Relaxed surfaces of ScAl3C3 (P63/mmc)

Miller indices refer to the conventional cell with roughly a = 3.4 Å, c = 16.8 Å. A slab's termination, or an adsorbate's site, needn't be the most stable one. Unless it was free, the lattice is the bulk crystal's, which may come from another functional.

A (0001) slab (6 Al, 6 C and 2 Sc atoms), relaxed in r2SCAN+rVV10 with the first 6 atoms held:
14
Lattice="3.3423 0 0 -1.6711 2.8945 0 0 0 29.5828" pbc="T T F"
Al 0 1.93 11.773
Al 1.671 0.965 13.785
C 0 1.93 13.785
Al 0 1.93 15.798
C 1.671 0.965 16.509
Sc 0 0 17.959
Al 1.671 0.965 7.517
C 0 1.93 7.987
Sc 0 0 9.648
C 1.671 0.965 11.014
C 0 1.93 19.304
Al 1.671 0.965 20.152
C 1.671 0.965 22.142
Al 0 1.93 22.33

A (0001) slab (12 Al, 12 C and 4 Sc atoms), relaxed in r2SCAN+rVV10:
28
Lattice="3.3423 0 0 0 5.789 0 0 0 31.5952" pbc="T T F"
Sc 0 5.62 7.78
C 1.671 0.86 8.722
C 0 3.946 9.102
Al 0 2.001 9.459
Al 1.671 4.768 9.693
Al 0 3.843 11.48
C 0 1.907 11.558
C 1.671 4.812 11.674
Al 1.671 0.953 11.76
Al 0 1.971 13.617
Al 1.671 4.776 13.642
C 1.671 0.972 14.279
C 0 3.846 14.418
Sc 1.671 2.9 15.826
Sc 0 5.784 15.769
C 1.671 4.838 17.177
C 0 1.923 17.316
Al 1.671 0.924 17.978
Al 0 3.908 17.953
Al 0 1.941 19.836
C 0 3.871 19.921
C 1.671 0.988 20.037
Al 1.671 4.841 20.115
Al 0 3.916 21.902
Al 1.671 0.893 22.136
C 1.671 4.738 22.493
C 0 2.035 22.873
Sc 1.671 3.064 23.815

A (10-12) slab (24 Al, 24 C and 8 Sc atoms), relaxed in r2SCAN+rVV10:
56
Lattice="3.3423 0 0 0 17.6703 0 0 0 25.8007" pbc="T T F"
Al 0 0.751 7.781
C 1.671 8.958 7.885
Al 1.671 10.918 8.237
C 0 2.611 8.302
C 1.671 17.548 8.358
Al 0 9.174 8.737
Sc 0 15.746 8.829
Sc 1.671 7.09 9.018
Al 1.671 2.127 9.141
C 0 11.271 9.131
Al 0 4.29 9.169
C 1.671 14.301 9.284
Al 0 13.171 9.678
C 1.671 4.96 10.077
C 0 7.869 10.31
Al 1.671 17.446 10.422
C 1.671 1.679 11.073
Al 0 10.904 11.095
C 0 16.521 11.089
Al 1.671 8.418 11.433
Sc 1.671 14.749 11.463
Sc 0 6 11.593
Al 1.671 3.563 11.68
C 0 13.066 11.895
Al 0 1.264 11.962
C 1.671 10.318 11.955
Al 1.671 12.202 12.687
C 0 3.993 12.818
C 1.671 7.04 12.983
Al 0 16.501 13.114
C 0 0.714 13.846
Al 1.671 9.768 13.839
C 1.671 15.636 13.905
Al 0 7.469 14.121
Sc 1.671 5.032 14.208
Sc 0 13.953 14.338
Al 0 2.614 14.368
Al 1.671 0.129 14.706
C 0 9.354 14.728
C 1.671 12.182 14.712
Al 0 11.256 15.379
C 1.671 3.163 15.491
C 0 6.072 15.724
Al 1.671 15.532 16.122
C 0 14.402 16.517
Al 1.671 6.742 16.632
Al 0 8.906 16.66
C 1.671 17.431 16.67
Sc 0 3.942 16.783
Sc 1.671 12.956 16.972
Al 1.671 1.858 17.064
C 0 11.155 17.443
C 1.671 8.421 17.499
Al 0 0.115 17.564
C 0 2.074 17.916
Al 1.671 10.281 18.019

A (10-10) slab (24 Al, 24 C and 8 Sc atoms), relaxed in r2SCAN+rVV10:
56
Lattice="3.3423 0 0 0 16.6952 0 0 0 26.4781" pbc="T T F"
Sc 0 8.359 7.675
C 1.671 4.08 8.422
C 1.671 9.531 8.355
Al 1.671 2.139 8.536
Al 1.671 13.154 8.473
Al 1.671 5.94 8.705
C 1.671 15.09 8.725
Al 0 10.543 9.2
C 0 12.496 9.187
C 0 6.89 9.318
C 0 1.607 9.443
Al 0 3.868 9.399
Al 0 14.689 9.494
Sc 1.671 16.667 10.288
Sc 1.671 8.39 10.393
C 0 9.868 11.202
Al 0 12.433 11.176
Al 0 6.14 11.323
Al 0 2.159 11.403
C 0 4.172 11.365
C 0 15.348 11.422
C 1.671 6.937 12.222
Al 1.671 10.535 12.202
C 1.671 12.545 12.173
Al 1.671 4.072 12.346
Al 1.671 14.547 12.281
C 1.671 1.531 12.362
Sc 0 0 13.239
Sc 0 8.347 13.239
C 1.671 9.879 14.116
Al 1.671 12.42 14.132
Al 1.671 6.2 14.197
Al 1.671 2.187 14.276
C 1.671 4.197 14.305
C 1.671 15.284 14.256
C 0 7.001 15.056
Al 0 10.507 15.075
C 0 12.52 15.113
Al 0 14.488 15.155
C 0 1.52 15.276
Al 0 4.086 15.302
Sc 1.671 0.043 16.085
Sc 1.671 8.319 16.19
Al 0 6.341 16.984
C 0 9.954 17.035
Al 0 12.216 17.079
C 0 15.238 17.16
Al 0 2.196 17.278
C 0 4.148 17.291
C 1.671 6.742 17.753
Al 1.671 14.288 17.773
Al 1.671 10.486 17.942
Al 1.671 4.807 18.005
C 1.671 1.183 18.123
C 1.671 12.428 18.056
Sc 0 0.011 18.803

A (11-20) slab (42 Al, 42 C and 14 Sc atoms), relaxed in r2SCAN+rVV10:
98
Lattice="5.789 0 0 0 16.6952 0 0 0 24.9269" pbc="T T F"
C 2.105 4.187 7.331
C 3.697 12.535 7.331
Al 2.397 2.289 7.443
Al 3.406 10.637 7.444
C 4.018 1.246 7.463
Al 4 4.673 7.462
C 1.785 9.594 7.463
Al 1.802 13.02 7.462
Sc 0.035 0.004 7.567
Al 2.048 6.111 7.589
C 3.944 6.695 7.578
Sc 5.768 8.352 7.566
Al 3.753 14.459 7.589
C 1.857 15.043 7.578
C 1.062 1.543 8.978
Al 4.869 2.17 8.975
Al 1.082 3.936 9.012
Sc 2.903 8.334 8.983
C 4.74 9.89 8.978
Al 0.933 10.517 8.975
Al 4.72 12.284 9.012
Sc 2.899 16.682 8.984
C 4.956 4.159 9.068
C 0.988 6.965 9.093
C 0.847 12.506 9.068
C 4.814 15.313 9.094
Al 4.927 6.162 9.253
Al 0.875 14.51 9.253
Al 3.944 3.913 10.742
C 2.003 4.153 10.738
Al 2.024 6.155 10.735
Al 1.858 12.261 10.743
C 3.799 12.5 10.738
Al 3.778 14.502 10.736
Sc 5.775 0.033 10.807
C 3.933 1.57 10.764
Al 1.983 2.137 10.77
C 3.904 6.98 10.793
Sc 0.027 8.381 10.807
C 1.869 9.917 10.765
Al 3.819 10.484 10.77
C 1.898 15.327 10.794
Al 1.037 4.168 12.432
C 4.89 4.166 12.432
Al 4.86 6.165 12.367
C 1.003 6.896 12.414
Sc 2.901 8.339 12.432
C 0.912 12.513 12.432
Al 4.765 12.511 12.432
Al 0.941 14.513 12.368
C 4.799 15.245 12.414
Sc 2.901 16.687 12.432
C 1.003 1.434 12.451
Al 4.861 2.166 12.497
C 4.799 9.783 12.451
Al 0.942 10.513 12.497
C 3.904 1.352 14.071
Al 2.024 2.177 14.128
C 2.003 4.179 14.126
Al 3.944 4.418 14.122
Al 1.983 6.195 14.095
C 3.933 6.762 14.1
Sc 5.775 8.298 14.057
C 1.898 9.699 14.071
Al 3.778 10.524 14.129
C 3.799 12.526 14.126
Al 1.858 12.766 14.122
Al 3.819 14.542 14.094
C 1.869 15.109 14.1
Sc 0.027 16.646 14.057
Al 4.927 2.169 15.612
Al 0.875 10.516 15.612
C 0.988 1.366 15.77
C 4.956 4.173 15.796
C 4.814 9.714 15.771
C 0.846 12.52 15.797
Al 1.082 4.395 15.853
Al 4.869 6.162 15.889
C 1.062 6.789 15.886
Sc 2.899 8.345 15.881
Al 4.72 12.743 15.853
Al 0.933 14.509 15.889
C 4.74 15.136 15.886
Sc 2.903 16.692 15.88
C 3.945 1.636 17.286
Al 2.049 2.22 17.275
Sc 0.034 8.327 17.298
C 1.858 9.984 17.286
Al 3.754 10.567 17.276
Sc 5.768 16.675 17.298
Al 4 3.659 17.403
Al 2.396 6.042 17.421
C 4.018 7.085 17.401
Al 1.802 12.006 17.403
Al 3.405 14.39 17.421
C 1.784 15.433 17.401
C 2.105 4.144 17.533
C 3.697 12.492 17.533
